Relaxed structures from a DFT study of CH3CHCH2 adsorbed on Si-terminated hexagonal MoSi2(10-11)

They can include metastable forms and reference structures, such as a clean host or a free molecule. Learned potentials proposed many of the starting structures, and made any amorphous part.

A slab (C3H6Mo18Si42), relaxed in rev-vdW-DF2 with the first 27 atoms held:
69
Lattice="10.3614 0 0 -1.1248 10.3002 0 0 0 25" pbc="T T F"
Si 4.466 0.665 6
Si 9.451 2.389 6.018
Si 7.545 4.098 6
Si 2.169 5.822 6.018
Si 0.262 7.532 6
Si 5.248 9.255 6.018
Si 1.502 1.751 6.596
Si 4.58 5.184 6.596
Si 7.659 8.617 6.596
Si 7.383 1.099 7.139
Mo 5.476 2.832 7.148
Si 0.1 4.532 7.139
Mo 8.555 6.265 7.148
Si 3.179 7.965 7.139
Mo 1.273 9.699 7.148
Mo 9.818 0.487 7.717
Mo 2.536 3.92 7.717
Mo 5.614 7.354 7.717
Si 3.408 1.566 8.296
Mo 8.417 3.292 8.287
Si 6.487 4.999 8.296
Mo 1.134 6.726 8.287
Si -0.796 8.433 8.296
Mo 4.213 10.159 8.287
Si 0.491 2.657 8.839
Si 3.57 6.09 8.839
Si 6.649 9.524 8.839
Si 1.386 0.37 9.376
Si 6.365 2.12 9.418
Si 4.463 3.808 9.373
Si 9.432 5.519 9.425
Si 7.546 7.24 9.378
Si 2.164 8.974 9.421
Si 8.763 1.481 10.074
Si 1.484 4.909 10.087
Si 4.562 8.339 10.068
Mo 2.337 2.557 10.479
Mo 5.41 5.989 10.481
Si 0.086 7.684 10.516
Si 4.266 0.846 10.572
Si 7.356 4.264 10.593
Mo 8.493 9.406 10.586
Mo 6.662 0.212 11.134
Mo 9.79 3.613 11.214
Mo 2.503 7.057 11.178
Mo 5.262 3.054 11.603
Mo 8.338 6.459 11.601
Mo 1.07 9.899 11.605
Si 0.328 1.268 11.811
Si 3.398 4.712 11.833
Si 6.434 8.122 11.806
Si 0.359 5.901 12.239
Si 3.475 9.289 12.213
Si 7.639 2.389 12.258
Si 8.612 0.121 12.753
Si 3.252 1.719 12.812
Si 1.501 3.436 12.83
Si 6.298 5.16 12.823
Si 4.584 6.885 12.845
Si -0.759 8.434 12.797
C 7.766 9.764 14.526
C 9.035 8.891 14.608
H 6.861 9.198 14.801
H 1.195 0.219 15.005
H 8.776 7.91 15.044
H 8.955 0.33 15.207
H 0.702 8.917 15.433
C -0.206 9.538 15.423
H -0.53 9.69 16.466

A slab (C3H6Mo18Si42), relaxed in rev-vdW-DF2 with the first 27 atoms held:
69
Lattice="10.3614 0 0 -1.1248 10.3002 0 0 0 25" pbc="T T F"
Si 4.466 0.665 6
Si 9.451 2.389 6.018
Si 7.545 4.098 6
Si 2.169 5.822 6.018
Si 0.262 7.532 6
Si 5.248 9.255 6.018
Si 1.502 1.751 6.596
Si 4.58 5.184 6.596
Si 7.659 8.617 6.596
Si 7.383 1.099 7.139
Mo 5.476 2.832 7.148
Si 0.1 4.532 7.139
Mo 8.555 6.265 7.148
Si 3.179 7.965 7.139
Mo 1.273 9.699 7.148
Mo 9.818 0.487 7.717
Mo 2.536 3.92 7.717
Mo 5.614 7.354 7.717
Si 3.408 1.566 8.296
Mo 8.417 3.292 8.287
Si 6.487 4.999 8.296
Mo 1.134 6.726 8.287
Si -0.796 8.433 8.296
Mo 4.213 10.159 8.287
Si 0.491 2.657 8.839
Si 3.57 6.09 8.839
Si 6.649 9.524 8.839
Si 1.384 0.374 9.374
Si 6.354 2.087 9.423
Si 4.467 3.807 9.378
Si 9.446 5.541 9.422
Si 7.543 7.237 9.377
Si 2.161 8.985 9.419
Si 8.768 1.476 10.087
Si 1.483 4.905 10.068
Si 4.559 8.348 10.075
Mo 2.331 2.554 10.48
Si 7.37 4.25 10.515
Mo 8.496 9.424 10.48
Si 4.276 0.83 10.592
Mo 5.414 5.974 10.584
Si 0.062 7.714 10.573
Mo 2.46 7.078 11.135
Mo 6.71 0.186 11.208
Mo 9.786 3.625 11.183
Mo 5.26 3.027 11.602
Mo 8.354 6.466 11.601
Mo 1.059 9.921 11.605
Si 0.32 1.278 11.834
Si 3.357 4.69 11.803
Si 6.476 8.134 11.819
Si 7.643 2.461 12.237
Si 0.397 5.857 12.211
Si 3.44 9.257 12.26
Si 3.223 1.727 12.822
Si 1.51 3.452 12.844
Si 6.519 4.993 12.784
Si 4.414 6.997 12.763
Si 9.406 8.588 12.813
Si 7.65 10.299 12.83
C 4.681 6.268 14.51
C 6.043 5.558 14.587
H 3.864 5.547 14.685
H 6.821 6.293 14.855
H 5.324 3.625 15.288
H 4.584 7.067 15.265
H 7.053 3.902 15.602
C 6.065 4.389 15.571
H 5.828 4.737 16.59

A slab (C3H6Mo18Si42), relaxed in rev-vdW-DF2 with the first 27 atoms held:
69
Lattice="10.3614 0 0 -1.1248 10.3002 0 0 0 25" pbc="T T F"
Si 4.466 0.665 6
Si 9.451 2.389 6.018
Si 7.545 4.098 6
Si 2.169 5.822 6.018
Si 0.262 7.532 6
Si 5.248 9.255 6.018
Si 1.502 1.751 6.596
Si 4.58 5.184 6.596
Si 7.659 8.617 6.596
Si 7.383 1.099 7.139
Mo 5.476 2.832 7.148
Si 0.1 4.532 7.139
Mo 8.555 6.265 7.148
Si 3.179 7.965 7.139
Mo 1.273 9.699 7.148
Mo 9.818 0.487 7.717
Mo 2.536 3.92 7.717
Mo 5.614 7.354 7.717
Si 3.408 1.566 8.296
Mo 8.417 3.292 8.287
Si 6.487 4.999 8.296
Mo 1.134 6.726 8.287
Si -0.796 8.433 8.296
Mo 4.213 10.159 8.287
Si 0.491 2.657 8.839
Si 3.57 6.09 8.839
Si 6.649 9.524 8.839
Si 1.385 0.37 9.377
Si 6.365 2.12 9.418
Si 4.463 3.808 9.373
Si 9.433 5.521 9.424
Si 7.546 7.24 9.378
Si 2.163 8.974 9.422
Si 8.762 1.481 10.075
Si 1.485 4.909 10.086
Si 4.561 8.338 10.068
Mo 2.337 2.557 10.481
Mo 5.41 5.988 10.48
Si 0.087 7.684 10.517
Si 4.266 0.847 10.573
Si 7.354 4.263 10.592
Mo 8.494 9.407 10.584
Mo 6.663 0.211 11.133
Mo 9.788 3.62 11.208
Mo 2.504 7.057 11.182
Mo 5.262 3.054 11.604
Mo 8.34 6.462 11.604
Mo 1.071 9.899 11.602
Si 0.321 1.27 11.815
Si 3.398 4.71 11.833
Si 6.435 8.123 11.803
Si 0.362 5.894 12.237
Si 3.475 9.291 12.212
Si 7.641 2.39 12.261
Si 8.615 0.128 12.755
Si 3.25 1.721 12.813
Si 1.491 3.433 12.83
Si 6.301 5.161 12.824
Si 4.587 6.884 12.842
Si -0.768 8.428 12.793
C 7.751 9.744 14.534
H 6.968 8.972 14.648
C 9.125 9.058 14.56
H -0.452 9.769 14.864
H 9.148 8.206 15.261
H 9.435 1.323 15.497
C 8.694 0.517 15.612
H 7.69 0.969 15.566
H 8.821 0.08 16.616

A slab (C3H6Mo18Si42), relaxed in rev-vdW-DF2 with the first 27 atoms held:
69
Lattice="10.3614 0 0 -1.1248 10.3002 0 0 0 25" pbc="T T F"
Si 4.466 0.665 6
Si 9.451 2.389 6.018
Si 7.545 4.098 6
Si 2.169 5.822 6.018
Si 0.262 7.532 6
Si 5.248 9.255 6.018
Si 1.502 1.751 6.596
Si 4.58 5.184 6.596
Si 7.659 8.617 6.596
Si 7.383 1.099 7.139
Mo 5.476 2.832 7.148
Si 0.1 4.532 7.139
Mo 8.555 6.265 7.148
Si 3.179 7.965 7.139
Mo 1.273 9.699 7.148
Mo 9.818 0.487 7.717
Mo 2.536 3.92 7.717
Mo 5.614 7.354 7.717
Si 3.408 1.566 8.296
Mo 8.417 3.292 8.287
Si 6.487 4.999 8.296
Mo 1.134 6.726 8.287
Si -0.796 8.433 8.296
Mo 4.213 10.159 8.287
Si 0.491 2.657 8.839
Si 3.57 6.09 8.839
Si 6.649 9.524 8.839
Si 1.388 0.368 9.376
Si 6.364 2.121 9.417
Si 4.462 3.809 9.373
Si 9.429 5.518 9.425
Si 7.546 7.241 9.378
Si 2.166 8.973 9.421
Si 8.76 1.48 10.073
Si 1.481 4.908 10.087
Si 4.563 8.34 10.072
Mo 2.337 2.556 10.479
Mo 5.412 5.991 10.482
Si 0.084 7.684 10.513
Si 4.266 0.844 10.574
Si 7.358 4.263 10.594
Mo 8.497 9.408 10.585
Mo 6.66 0.212 11.136
Mo 9.791 3.604 11.221
Mo 2.502 7.055 11.172
Mo 5.261 3.053 11.603
Mo 8.337 6.458 11.598
Mo 1.069 9.896 11.612
Si 0.347 1.274 11.782
Si 3.397 4.712 11.833
Si 6.436 8.123 11.822
Si 0.355 5.908 12.242
Si 3.473 9.286 12.217
Si 7.632 2.389 12.257
Si 8.595 0.1 12.737
Si 3.248 1.716 12.818
Si 1.508 3.439 12.831
Si 6.291 5.158 12.825
Si 4.574 6.88 12.844
Si -0.74 8.439 12.814
C 8.873 8.779 14.566
C 7.916 9.985 14.559
H 8.32 7.86 14.818
H 9.601 0.583 14.877
H 6.096 8.936 15.153
H -0.673 8.902 15.299
H 7.153 0.395 15.416
C 6.687 9.814 15.458
H 6.997 9.669 16.506

A slab (C3H6Mo18Si42), relaxed in rev-vdW-DF2 with the first 27 atoms held:
69
Lattice="10.3614 0 0 -1.1248 10.3002 0 0 0 25" pbc="T T F"
Si 4.466 0.665 6
Si 9.451 2.389 6.018
Si 7.545 4.098 6
Si 2.169 5.822 6.018
Si 0.262 7.532 6
Si 5.248 9.255 6.018
Si 1.502 1.751 6.596
Si 4.58 5.184 6.596
Si 7.659 8.617 6.596
Si 7.383 1.099 7.139
Mo 5.476 2.832 7.148
Si 0.1 4.532 7.139
Mo 8.555 6.265 7.148
Si 3.179 7.965 7.139
Mo 1.273 9.699 7.148
Mo 9.818 0.487 7.717
Mo 2.536 3.92 7.717
Mo 5.614 7.354 7.717
Si 3.408 1.566 8.296
Mo 8.417 3.292 8.287
Si 6.487 4.999 8.296
Mo 1.134 6.726 8.287
Si -0.796 8.433 8.296
Mo 4.213 10.159 8.287
Si 0.491 2.657 8.839
Si 3.57 6.09 8.839
Si 6.649 9.524 8.839
Si 1.383 0.375 9.373
Si 6.35 2.084 9.425
Si 4.467 3.808 9.378
Si 9.449 5.54 9.421
Si 7.545 7.234 9.376
Si 2.16 8.988 9.417
Si 8.763 1.475 10.087
Si 1.484 4.906 10.072
Si 4.556 8.346 10.073
Mo 2.333 2.557 10.482
Si 7.366 4.25 10.513
Mo 8.495 9.422 10.479
Si 4.279 0.829 10.594
Mo 5.418 5.974 10.585
Si 0.062 7.711 10.574
Mo 2.456 7.078 11.135
Mo 6.712 0.171 11.221
Mo 9.785 3.622 11.172
Mo 5.258 3.024 11.598
Mo 8.352 6.463 11.612
Mo 1.057 9.92 11.603
Si 0.318 1.278 11.833
Si 3.357 4.69 11.821
Si 6.504 8.141 11.783
Si 7.637 2.475 12.242
Si 0.394 5.852 12.217
Si 3.429 9.255 12.257
Si 4.391 6.966 12.737
Si 8.791 0.006 12.831
Si 3.212 1.724 12.825
Si 1.495 3.447 12.844
Si 6.542 5.005 12.814
Si 9.405 8.583 12.818
C 5.794 5.344 14.566
C 4.832 6.545 14.56
H 5.247 4.421 14.82
H 5.386 7.444 14.883
H 3.014 5.485 15.143
H 6.61 5.47 15.297
H 2.936 7.243 15.409
C 3.6 6.365 15.453
H 3.905 6.219 16.501
